Relaxed surfaces of MgBeSn2As4 (I-4)

Miller indices refer to the conventional cell with roughly a = 5.9 Å, c = 11.8 Å. A slab's termination, or an adsorbate's site, needn't be the most stable one. Unless it was free, the lattice is the bulk crystal's, which may come from another functional.

A (121) slab (40 As, 10 Be, 10 Mg and 20 Sn atoms), relaxed in r2SCAN+rVV10 with the first 30 atoms held:
80
Lattice="10.8679 0 0 0.1669 14.3011 0 0 0 26.9558" pbc="T T F"
As 5.46 2.298 11.354
Mg 4.705 4.755 11.445
As 5.543 9.448 11.354
Mg 4.789 11.906 11.445
As 9.572 3.527 11.693
As 9.656 10.677 11.693
Sn 8.599 5.944 12.077
Sn 8.682 13.094 12.077
As 2.253 4.652 12.214
As 2.337 11.802 12.214
Sn 1.624 7.133 12.709
Sn 1.708 14.283 12.709
As 6.158 6.149 13.046
As 6.242 13.299 13.046
Be 5.434 1.171 13.34
Be 5.517 8.321 13.34
As 10.165 7.053 13.881
As 10.249 14.203 13.881
Mg 9.327 2.36 13.972
Mg 9.411 9.51 13.972
As 3.326 1.131 14.22
As 3.41 8.282 14.22
Sn 2.353 3.548 14.604
Sn 2.436 10.699 14.604
As 6.875 2.256 14.741
As 6.958 9.407 14.741
Sn 6.246 4.737 15.236
Sn 6.329 11.888 15.236
As 10.78 3.753 15.573
As 10.864 10.904 15.573
Sn 3.005 4.008 7.528
As 4.934 9.831 7.452
As 7.143 10.853 7.938
As 8.654 3.897 8.014
Sn 3.276 11.663 8.283
As 0.788 11.421 8.516
As 0.368 4.404 8.718
Be 7.221 5.547 8.807
Be 6.848 12.857 8.885
As 4.906 5.659 8.962
Mg 0.137 6.871 9.203
As 4.797 13.503 9.17
Mg 0.242 13.812 9.245
Sn 3.717 1.694 9.464
Sn 4.214 8.189 9.522
As 8.552 14.128 9.64
As 8.501 7.137 9.693
Sn 7.823 2.419 10.084
Sn 7.809 9.621 10.157
As 1.675 8.525 10.425
As 1.306 1.405 10.522
Be 0.922 10.739 10.723
Be 0.695 3.606 10.801
Be 10.128 5.896 15.849
Be 10.249 13.108 15.862
As 3.89 4.854 16.308
As 3.99 11.861 16.409
Mg 3.132 0.08 16.589
Mg 3.263 7.425 16.716
As 7.995 5.945 16.803
As 8.103 13.026 16.755
Sn 6.927 1.109 17.128
As 0.655 0.035 17.222
As 0.739 6.931 17.214
Sn 6.933 8.384 17.185
Sn 10.928 9.405 17.747
Sn 10.642 2.451 17.865
Be 3.752 10.272 17.956
As 4.585 3.59 18.35
As 4.645 1.173 18.404
Mg 7.219 4.271 18.567
As 4.747 8.439 18.56
Mg 8.409 11.637 18.884
As 8.653 9.124 19.044
Sn 0.308 12.495 19.013
As 8.372 2.061 19.064
Be 2.63 3.717 19.175
As 1.94 10.489 19.27
Sn 0.599 6.379 19.785
As 0.744 3.688 20.019

A (211) slab (20 As, 5 Be, 5 Mg and 10 Sn atoms), relaxed in r2SCAN+rVV10 with the first 15 atoms held:
40
Lattice="7.1511 0 0 0.1268 10.8672 0 0 0 26.4288" pbc="T T F"
Sn 1.234 2.338 10.951
As 5.98 3.324 11.375
Sn 0.127 9.326 11.583
As 4.804 10.143 11.687
Be 6.044 5.447 12.214
As 3.879 6.13 12.468
Mg 4.81 1.568 12.846
As 2.361 2.193 13.327
Sn 3.702 8.556 13.478
As 1.297 9.542 13.902
Sn 2.468 4.677 14.11
As 7.146 5.493 14.215
Be 1.234 0.798 14.741
As 6.22 1.48 14.995
Mg 0.127 7.786 15.373
As 5.998 4.659 7.247
As 4.342 0.641 7.902
Be 0.757 4.221 8.077
As 3.666 8.148 8.354
Mg 6.737 10.706 8.406
Sn 5.687 6.757 8.795
Sn 4.871 2.931 8.983
As 2.45 3.992 9.3
Be 3.872 10.062 9.62
As 1.619 10.745 9.892
Mg 2.65 6.459 10.204
As 0.142 6.825 10.826
As 4.849 8.474 15.73
Sn 6.053 3.877 16.009
As 3.689 4.938 16.459
Sn 4.765 0.015 16.698
As 2.252 0.797 16.744
Be 3.844 7.126 17.182
As 1.727 7.785 17.499
Mg 2.141 3.203 17.599
As 6.93 3.81 18.485
Sn 7.03 6.393 18.51
Sn 1.479 10.093 18.857
As 4.993 7.786 19.143
As 5.82 10.118 19.054

A (110) slab (20 As, 5 Be, 5 Mg and 10 Sn atoms), relaxed in r2SCAN+rVV10 with the first 16 atoms held:
40
Lattice="7.1511 0 0 -2.4682 6.7116 0 0 0 32.9655" pbc="T T F"
As 2.234 5.952 13.109
Mg 0 0 13.32
Sn 2.341 3.356 13.32
As -0.132 2.56 13.53
As -1.298 5.639 15.344
Sn 3.576 0 15.366
As 3.752 2.628 15.387
Be -1.234 3.356 15.366
As -0.107 2.596 17.201
Sn 0 0 17.412
Mg 2.341 3.356 17.412
As 2.209 5.916 17.622
As 3.511 2.283 19.436
Be 3.576 0 19.457
Sn -1.234 3.356 19.457
As -1.058 5.984 19.479
As 3.686 2.589 6.779
As -1.43 5.677 7.018
Sn 3.284 0.236 7.634
Be 5.539 3.463 7.687
Mg 2.437 3.281 9.007
As -0.083 2.622 9.054
Sn 7.11 0.006 9.182
As 2.215 5.815 9.512
As 3.497 2.301 11.209
Be 3.557 0.002 11.31
Sn -1.239 3.376 11.297
As -1.084 6.005 11.273
As 2.236 5.961 21.275
Mg 0.01 0 21.516
Sn 2.345 3.362 21.501
As -0.137 2.578 21.728
Sn 3.569 0.017 23.531
As 3.757 2.64 23.59
Be -1.196 3.315 23.623
As -1.296 5.628 23.616
Sn 6.836 0.317 25.194
Mg 2.023 3.532 25.248
As -0.36 2.764 25.683
As 2.096 6.041 25.847
